Relaxed surfaces of Mn2ZnTi3P6O24 (R3)

Miller indices refer to the conventional cell with roughly a = 8.6 Å, c = 20.9 Å. A slab's termination, or an adsorbate's site, needn't be the most stable one. Unless it was free, the lattice is the bulk crystal's, which may come from another functional.

A (10-14) slab (6 Mn, 72 O, 18 P, 9 Ti and 3 Zn atoms, net moment 30 μB), relaxed in r2SCAN with the first 41 atoms held:
108
Lattice="8.581 0 0 0 12.1017 0 0 0 27.5616" pbc="T T F"
O 0.587 11.609 11.617
O 7.852 5.783 11.666
O 3.714 6.037 11.672
O 4.903 12.067 11.678
O 7.75 3.338 11.802
Zn 0 1.569 12.009
Ti 0 7.622 12.012
O 0.958 9.214 12.062
P 7.309 4.581 12.487
P 1.279 10.637 12.544
O 2.812 10.839 12.54
O 5.769 4.758 12.569
O 1.773 2.003 12.739
O 6.998 8.328 12.683
O 3.388 3.94 13.142
O 5.157 9.97 13.149
O 7.64 0.824 13.565
O 0.624 6.969 13.636
P 2.534 2.792 13.742
P 6.068 8.887 13.771
Mn 4.29 11.903 13.802
Mn 4.29 5.891 13.858
O 7.787 4.649 13.966
O 0.837 10.735 14.02
O 5.264 7.738 14.331
O 3.523 1.821 14.445
O 1.607 3.495 14.776
O 6.954 9.614 14.805
O 2.73 6.905 14.915
P 7.319 0.988 15.007
P 1.234 7.073 15.043
O 5.787 0.787 15.17
Ti 0 4.047 15.542
O 7.767 2.369 15.565
O 0.79 8.427 15.638
Ti 0 10.141 15.605
O 4.878 5.524 15.883
O 0.612 5.983 15.945
O 3.561 11.801 15.933
O 8.005 12.054 15.938
O 3.459 9.355 16.069
O 4.716 5.783 7.437
O 3.915 12.048 7.445
O 5.18 3.272 7.506
O 3.531 9.516 7.476
Ti 4.192 1.729 7.963
Zn 4.462 7.752 7.962
P 3.16 10.815 8.139
P 5.477 4.703 8.151
O 1.699 11.204 8.214
O 2.57 2.428 8.281
O 6.96 4.948 8.261
O 6.246 8.411 8.265
O 0.905 4.116 9.132
O 7.79 10.224 9.147
O 3.338 7.045 9.35
O 4.859 1.268 9.53
P 1.704 2.919 9.523
Mn 8.298 5.686 9.546
P 6.951 9.009 9.456
Mn 0.31 11.806 9.549
O 3.655 10.753 9.646
O 4.983 4.501 9.662
O 0.937 1.686 9.979
O 7.799 7.882 10.141
O 5.866 9.468 10.512
O 2.754 3.346 10.586
O 7.03 0.901 10.671
P 3.011 7.121 10.802
P 5.573 1.133 10.925
O 1.497 6.892 10.98
Ti 4.332 10.126 11.222
Ti 4.29 4.102 11.295
O 3.455 8.476 11.41
O 5.169 2.41 11.662
O 5.27 3.107 16.17
Ti 4.28 1.542 16.253
Zn 4.331 7.593 16.255
P 5.611 4.501 16.696
P 2.985 10.595 16.702
O 7.111 4.717 16.764
O 1.476 10.795 16.845
O 2.752 2.326 16.984
O 6.079 8.131 16.966
O 0.866 3.903 17.475
O 7.728 9.985 17.472
Mn 8.298 0.011 18.042
O 4.843 0.979 17.996
P 1.712 2.752 18.032
O 3.648 6.987 18.031
P 6.959 8.732 17.997
Mn 0.456 6.194 18.067
O 5.121 4.467 18.191
O 3.513 10.573 18.197
O 0.939 1.562 18.516
O 7.88 7.744 18.665
O 6.023 9.409 19.134
O 2.541 3.39 19.221
O 6.896 0.667 19.369
P 5.41 0.904 19.432
P 3.199 6.949 19.459
Ti 4.212 3.975 19.648
O 1.716 6.679 19.585
Ti 4.416 9.98 19.608
O 5.025 2.258 20.132
O 3.936 5.753 20.24
O 3.602 8.341 20.152
O 4.739 11.794 20.195

A (10-14) slab (6 Mn, 72 O, 18 P, 9 Ti and 3 Zn atoms, net moment 26 μB), relaxed in r2SCAN with the first 41 atoms held:
108
Lattice="8.581 0 0 0 12.1017 0 0 0 27.3758" pbc="T T F"
O 0.587 11.676 11.431
O 4.903 0.033 11.493
O 7.852 5.851 11.481
O 3.714 6.104 11.486
O 7.75 3.405 11.617
Zn 0 1.636 11.823
Ti 0 7.689 11.826
O 0.958 9.281 11.877
P 7.309 4.649 12.301
O 5.769 4.825 12.383
P 1.279 10.705 12.358
O 2.812 10.906 12.354
O 6.998 8.396 12.497
O 1.773 2.07 12.553
O 3.388 4.007 12.956
O 5.157 10.038 12.963
O 7.64 0.892 13.379
O 0.624 7.037 13.45
P 2.534 2.859 13.556
P 6.068 8.954 13.585
Mn 4.29 11.97 13.616
Mn 4.29 5.958 13.672
O 7.787 4.716 13.781
O 0.837 10.802 13.834
O 5.264 7.805 14.145
O 3.523 1.888 14.259
O 1.607 3.562 14.59
O 6.954 9.682 14.62
O 2.73 6.972 14.729
P 7.319 1.055 14.821
P 1.234 7.141 14.857
O 5.787 0.854 14.984
O 7.767 2.437 15.379
Ti 0 4.114 15.356
Ti 0 10.209 15.419
O 0.79 8.494 15.452
O 4.878 5.591 15.697
O 3.561 11.868 15.747
O 8.005 0.02 15.753
O 0.612 6.05 15.759
O 3.459 9.423 15.883
O 3.454 10.041 7.138
O 5.289 3.047 7.357
Ti 4.021 1.71 7.864
O 6.888 5.075 7.912
P 5.513 4.471 8.042
P 3.196 11.292 8.004
O 2.52 2.66 8.096
O 6.126 8.541 8.088
Zn 4.224 8.608 8.132
O 1.746 11.754 8.085
O 0.841 4.324 8.922
O 7.819 10.252 8.92
O 3.521 7.138 9.137
P 6.926 9.093 9.262
O 4.695 1.304 9.405
P 1.638 3.131 9.355
Mn 8.203 5.836 9.351
Mn 0.183 11.965 9.402
O 5.128 4.369 9.535
O 3.588 10.741 9.48
O 0.883 1.91 9.814
O 7.734 7.91 9.898
O 5.874 9.587 10.333
O 6.97 1.006 10.386
O 2.713 3.574 10.385
P 3.042 7.185 10.585
O 1.522 6.991 10.663
P 5.536 1.203 10.753
Ti 4.32 10.199 11.105
Ti 4.263 4.16 11.225
O 3.474 8.533 11.209
O 5.133 2.464 11.503
O 5.236 3.171 15.918
Ti 4.291 1.588 16.101
Zn 4.298 7.64 16.142
P 5.608 4.539 16.476
O 7.091 4.748 16.531
P 2.975 10.662 16.514
O 1.468 10.848 16.613
O 2.742 2.309 16.772
O 6.073 8.131 16.878
O 0.844 3.855 17.204
O 7.662 10.091 17.232
O 4.858 1.078 17.811
P 1.688 2.755 17.804
P 6.911 8.885 17.844
O 3.517 7.041 17.863
O 5.07 4.497 17.96
O 3.488 10.664 18.009
Mn 8.495 11.975 18.246
O 0.963 1.571 18.351
O 7.895 8.018 18.611
Mn 0.126 6.346 18.708
O 5.969 9.592 18.93
O 2.569 3.457 18.951
O 6.92 0.776 19.153
P 5.443 1.01 19.245
P 3.205 7.04 19.325
Ti 4.204 4.043 19.425
O 0.638 11.138 19.423
O 7.78 5.314 19.497
Ti 4.359 10.124 19.453
O 1.721 6.829 19.609
O 5.047 2.371 19.928
O 3.938 5.81 20.042
O 3.66 8.414 19.976
O 4.748 11.921 20.009

A (01-12) slab (4 Mn, 48 O, 12 P, 6 Ti and 2 Zn atoms, net moment 20 μB), relaxed in r2SCAN with the first 27 atoms held:
72
Lattice="8.5334 0 0 0 8.581 0 0 0 26.7615" pbc="T T F"
O 5.003 5.193 11.444
O 0.729 7.715 11.424
Ti 2.604 0 11.569
Ti 6.809 4.29 11.614
P 5.663 1.272 12.08
P 1.34 3.012 12.086
O 4.184 0.794 12.159
O 8.398 3.453 12.195
O 1.345 1.479 12.287
O 5.583 2.812 12.257
O 2.274 3.703 13.049
O 6.493 0.729 13.276
Mn 0.092 0 13.361
Mn 4.302 4.29 13.401
O 6.49 4.867 13.529
O 2.216 7.969 13.509
O 0.336 5.232 14.382
O 3.253 5.851 14.422
O 7.265 7.084 14.358
O 4.533 7.957 14.477
P 7.429 5.552 14.557
P 3.127 7.347 14.592
Ti 6.162 0 15.117
Zn 1.899 4.29 15.115
O 3.844 3.317 15.251
O 7.998 0.767 15.386
O 1.172 2.518 15.555
O 2.171 0.523 7.455
O 6.492 3.908 7.46
Mn 0.376 0.496 8.132
O 4.574 0.838 8.194
O 0.349 3.598 8.336
P 3.146 1.196 8.416
O 7.361 1.66 8.387
O 2.927 2.731 8.362
P 7.342 3.229 8.428
Zn 6.048 0.065 9.145
Ti 1.952 4.162 9.101
O 7.985 7.648 9.257
O 3.544 5.154 9.394
O 5.323 6.887 9.569
O 1.055 5.81 9.742
O 2.65 0.731 9.869
O 6.961 3.617 9.936
P 4.348 6.066 10.329
P 0.058 6.772 10.371
O 1.855 3.279 10.673
O 6.383 0.861 10.853
O 3.346 6.957 11.141
O 7.55 5.999 11.195
O 5.55 1.639 15.766
O 2.439 7.725 15.923
O 6.86 5.151 15.953
P 0.175 1.761 16.353
P 4.406 2.447 16.367
O 5.98 7.706 16.767
O 3.441 1.516 17.107
O 7.679 2.719 17.052
O 2.049 5.026 17.06
O 0.845 0.956 17.489
O 5.035 3.401 17.475
Ti 6.867 4.326 17.521
Ti 2.402 8.451 17.563
P 5.533 7.364 18.222
O 3.954 7.527 18.236
O 8.361 5.056 18.348
P 1.304 5.549 18.313
O 5.655 5.75 18.305
O 1.283 7.097 18.29
Mn 3.796 4.853 18.385
O 6.239 8.071 19.283
O 2.124 5.041 19.488

A (11-26) slab (8 Mn, 96 O, 24 P, 12 Ti and 4 Zn atoms, net moment 40 μB), relaxed in r2SCAN with the first 58 atoms held:
144
Lattice="12.1017 0 0 6.0172 13.5602 0 0 0 27.2831" pbc="T T F"
P 7.414 3.011 11.514
O 12.015 5.597 11.453
O 5.063 9.057 11.522
P 15.182 12.586 11.486
O 3.54 6.989 11.598
O 5.126 0.583 11.785
O 5.985 6.723 11.833
O 16.331 11.647 11.765
O 3.947 3.419 11.855
O 7.213 4.468 11.993
O 1.301 0.596 12.213
O 11.082 2.046 12.345
O 14.112 4.826 12.746
O 12.268 9.527 12.75
O 11.18 11.879 12.726
O 14.455 13.101 12.747
O 7.317 2.128 12.777
O 14.714 9.387 12.847
P 3.158 3.826 13.047
O 13.294 7.266 12.951
O 6.443 10.792 13.117
P 10.98 13.385 13.053
O 8.081 6.502 13.309
Ti 10.43 10.11 13.307
Zn 16.483 10.111 13.304
O 9.723 8.397 13.446
P 13.47 8.753 13.358
O 3.581 0.075 13.724
O 2.455 2.621 13.736
Mn 6.149 5.474 13.656
Mn 12.161 5.456 13.71
O 8.838 11.004 13.657
P 10.978 2.183 13.872
Ti 7.91 0.834 14.017
Ti 1.903 0.854 13.958
O 4.129 4.543 14.025
O 5.998 0.182 14.153
O 11.147 3.642 14.222
P 9.165 7.171 14.186
P 7.414 11.156 14.214
O 9.625 1.574 14.298
O 12.069 1.308 14.533
O 10.314 6.232 14.465
O 5.126 8.728 14.485
O 16.049 11.564 14.555
O 7.213 12.613 14.693
O 13.403 8.742 14.913
O 11.082 10.191 15.045
O 6.251 4.112 15.45
O 5.163 6.464 15.426
O 8.437 7.686 15.447
O 14.112 12.971 15.446
O 8.696 3.972 15.547
O 7.317 10.273 15.477
O 7.277 1.85 15.651
P 15.26 11.971 15.747
O 12.528 5.377 15.817
P 4.962 7.97 15.753
O 7.092 4.733 7.42
O 8.648 6.808 7.432
O 6.116 7.03 7.4
O 12.312 7.889 7.68
O 1.931 3.771 7.791
P 7.371 6.17 7.866
O 14.836 8.126 7.927
Ti 4.343 7.147 8.032
O 3.85 5.445 8.084
Zn 10.401 7.524 8.145
P 13.406 8.299 8.624
P 2.965 4.219 8.708
Mn 6.064 3.759 8.778
O 9.737 9.102 9.034
O 4.12 3.239 9.071
O 10.942 6.013 9.189
O 13.248 9.674 9.223
O 7.299 6.022 9.463
O 4.944 7.494 9.666
O 13.508 7.324 9.873
O 2.437 4.858 10.044
O 2.6 0.865 10.1
O 12.225 1.338 10.106
O 11.069 3.706 10.089
O 7.75 10.054 10.297
O 6.882 12.564 10.337
P 10.907 5.193 10.422
P 9.056 9.31 10.36
O 6.352 2.687 10.458
P 1.269 0.422 10.643
Ti 10.557 1.959 10.628
O 9.725 0.262 10.72
Zn 4.148 1.888 10.68
O 14.079 11.936 10.674
O 8.782 2.79 10.883
O 8.658 7.883 10.948
Mn 12.635 10.616 10.881
Mn 6.149 10.914 11.061
O 9.577 5.381 11.208
Ti 13.934 6.16 11.198
Ti 7.951 6.264 11.218
P 4.876 7.6 11.221
O 10.084 9.933 11.346
O 2.134 1.035 15.977
P 7.452 3.32 16.001
Zn 10.41 4.815 16.017
Ti 4.432 4.691 16.063
O 2.848 5.712 16.177
Mn 11.979 13.467 16.224
O 3.55 3.081 16.278
Mn 11.667 0.292 16.362
O 15.696 8.249 16.455
Ti 14.009 9.014 16.543
O 14.513 10.743 16.452
Ti 7.844 8.899 16.639
P 10.968 10.344 16.573
P 13.587 5.747 16.823
O 6.04 8.365 16.797
O 16.193 12.588 16.783
P 3.187 1.69 16.853
O 9.619 9.768 17.042
O 11.246 11.755 16.992
O 4.446 0.919 17.1
O 12.096 9.411 17.217
O 10.045 6.497 17.349
O 13.363 7.19 17.397
O 7.414 3.335 17.57
O 10.87 3.922 17.667
O 4.912 4.743 17.871
O 11.124 1.425 17.984
O 13.589 4.826 18.068
O 2.418 1.958 18.204
O 8.104 7.849 18.238
Mn 11.571 7.695 18.25
P 10.937 2.774 18.634
P 9.185 6.826 18.586
O 8.453 5.535 19.102
Ti 1.888 3.405 19.161
Ti 7.947 3.81 19.194
O 9.566 2.845 19.482
P 4.891 4.717 19.454
O 12.17 3.021 19.613
O 10.164 7.352 19.628
O 3.602 3.861 19.822
O 6.195 3.858 19.861
O 4.892 6.041 20.069

A (2-1-16) slab (8 Mn, 96 O, 24 P, 12 Ti and 4 Zn atoms, net moment 40 μB), relaxed in r2SCAN with the first 58 atoms held:
144
Lattice="12.1017 0 0 -6.0172 13.5602 0 0 0 27.2683" pbc="T T F"
O 3.648 1.066 11.538
O 0.035 2.539 11.451
P 7.52 5.077 11.461
P -2.792 9.085 11.455
O 3.773 4.844 11.745
O 6.065 1.408 11.819
O -1.821 10.245 11.811
O -0.787 12.622 11.787
O 7.344 3.641 12.023
O 5.132 7.239 11.955
O 1.367 7.562 12.252
O -0.824 5.73 12.38
O 5.197 9.639 12.507
O 7.453 5.997 12.715
O -3.495 8.53 12.727
O 6.578 11.983 12.75
O 2.131 3.242 12.766
O 1.263 0.825 12.926
P 3.215 4.303 13.07
P 5.028 8.26 13.098
O -3.129 12.476 13.056
O 0.301 10.749 13.211
O 8.162 1.562 13.317
Zn 4.515 11.549 13.307
Ti -1.537 11.55 13.31
O 2.746 10.695 13.373
P -4.553 12.931 13.412
O 4.081 13.461 13.442
Mn 0.199 2.626 13.659
Mn 6.211 2.643 13.712
O 2.487 5.469 13.774
O 3.675 8.026 13.803
O 4.364 3.716 13.855
P -0.988 5.88 13.85
Ti 8.055 7.246 13.961
Ti 1.96 7.265 14.02
P 9.31 0.94 14.155
O -2.369 6.481 14.238
O 6.119 7.954 14.151
P 1.503 10.492 14.161
O -2.244 10.259 14.445
O 10.281 2.1 14.511
O -0.787 4.477 14.487
O 0.048 6.823 14.518
O 1.327 9.056 14.723
O -0.885 12.654 14.655
O -4.65 12.977 14.952
O 5.26 11.145 15.08
O 5.197 1.494 15.207
O 8.607 0.385 15.427
O 6.578 3.838 15.45
O 1.436 11.412 15.415
O 8.216 8.658 15.466
O 7.348 6.24 15.626
P 5.028 0.115 15.798
O 8.973 4.331 15.756
P -2.802 9.718 15.77
O 0.301 2.604 15.911
O 7.602 3.368 7.322
O 6.483 1.018 7.401
O 9.009 1.264 7.373
O 0.2 0.199 7.737
P 7.59 1.978 7.774
O 2.07 4.27 7.787
O -3.283 13.469 7.93
Zn 4.577 0.87 7.985
O 4.058 2.71 8.008
Ti 10.496 0.586 8.158
P -4.597 13.285 8.641
P 3.22 3.752 8.651
Mn 0.74 4.92 9.004
O 3.792 12.739 9.018
O 4.06 4.969 9.123
O -4.95 11.95 9.243
O 10.894 1.826 9.405
O 7.703 1.98 9.428
O 5.204 0.291 9.694
O 1.425 0.734 9.895
O -0.945 4.241 9.866
O 2.489 3.213 9.974
O 0.507 6.536 10.103
O 1.089 8.964 10.232
O 2.924 7.171 10.324
O 2.002 11.529 10.299
P -1.157 2.882 10.535
P 3.222 12.376 10.454
O 6.276 5.393 10.591
Ti 4.505 6.035 10.606
O 8.755 5.311 10.666
Zn -1.613 6.172 10.688
P 1.481 7.593 10.686
O -1.994 8.037 10.732
O -3.962 9.678 10.682
Mn 6.521 10.892 10.909
Mn 0.371 10.654 11.033
O 8.788 0.172 11.075
P 5.029 0.453 11.159
Ti 7.976 1.838 11.181
Ti 1.989 1.85 11.171
O 4.415 11.785 11.176
O 9.684 2.78 11.358
O 2.75 2.41 15.809
Zn 4.493 3.351 15.955
Ti 10.561 3.364 16.003
P 7.558 4.811 16.031
O 2.115 7.018 16.086
Mn 5.952 8.267 16.195
O 3.657 5.025 16.345
Mn -0.121 7.84 16.378
O -3.472 10.908 16.535
O -1.65 9.134 16.567
P 5.153 11.21 16.573
Ti -4.156 12.685 16.641
Ti 2.143 12.669 16.566
O -2.282 13.433 16.581
P 1.581 2.255 16.705
O 0.176 13.405 16.842
P 3.278 6.366 16.87
O 3.74 11.865 16.966
O 4.44 7.275 17.128
O 9.839 2.063 17.189
O 5.31 9.866 17.238
O 6.238 12.168 17.182
O 1.444 0.892 17.378
O -0.971 4.412 17.453
O 7.463 4.863 17.61
O 1.684 3.301 17.901
O 5.238 3.033 17.951
O -0.753 6.798 18.115
O 8.261 0.379 18.184
O 2.55 6.053 18.302
Mn 6.268 1.143 18.466
P 9.35 1.474 18.527
P -0.959 5.405 18.629
O 8.324 2.63 19.079
Ti 2.04 4.557 19.089
Ti 8.014 4.387 19.217
O 9.769 5.188 19.389
O 10.347 1.129 19.529
P 5.098 3.31 19.465
O 0.235 4.976 19.571
O 3.72 3.945 19.828
O 6.256 4.301 19.932
O 5.352 1.954 20.11
